Relaxed point defects in YGa2 (P6/mmm)

Each is one defect in a periodic cell, named by the atoms that it adds and removes. Nearby atoms may have rearranged, and its site needn't be the most stable one. Unless it was free, the lattice is the bulk crystal's, which may come from another functional.

Ti in place of one Y atom (Ga32TiY15, net moment 1.4 μB), relaxed in r2SCAN:
48
Lattice="-6.2637 3.6163 -8.2704 2.0879 -10.849 0 4.1758 -21.698 16.5408" pbc="T T T"
Ga -4.176 -4.841 -6.255
Ga -4.176 -2.419 -6.206
Y -2.088 -3.616 -4.135
Y -4.177 -0.002 -4.135
Ga -2.081 -13.256 -2.064
Ga -2.081 -8.442 -2.066
Ga -2.089 -6.03 -2.071
Ga -4.177 -4.824 -2.071
Ga 0.018 -9.654 -2.013
Ga -2.071 -1.196 -2.015
Y -2.094 -10.848 0
Y -0.004 -7.228 0
Y -2.091 -3.621 0
Ti 0 0 0
Ga 2.088 -13.241 2.015
Ga 0.017 -12.045 2.015
Ga 0.018 -9.654 2.013
Ga -0.001 -16.879 2.071
Ga -2.089 -15.673 2.071
Ga -2.081 -13.256 2.064
Ga -2.081 -8.442 2.066
Ga 0 -4.814 2.064
Y 0 -14.465 4.135
Y -2.089 -10.851 4.135
Y 2.088 -10.849 4.099
Y 0.001 -7.231 4.135
Ga 0 -24.117 6.206
Ga 2.081 -20.488 6.204
Ga 2.081 -15.675 6.206
Ga 2.089 -13.258 6.2
Ga 0.001 -12.052 6.2
Ga -0.018 -19.277 6.257
Ga -0.017 -16.886 6.255
Ga -2.088 -15.69 6.255
Y 0.004 -21.703 8.27
Y 2.094 -18.083 8.27
Y 0.003 -14.46 8.27
Y 2.088 -10.849 8.27
Ga 2.071 -27.735 10.285
Ga 4.177 -24.107 10.341
Ga 2.089 -22.901 10.341
Ga 2.081 -20.488 10.336
Ga -0.018 -19.277 10.283
Ga 2.081 -15.675 10.335
Y 4.176 -21.698 12.442
Y 2.089 -18.08 12.406
Ga 4.176 -26.512 14.476
Ga 4.176 -24.09 14.526
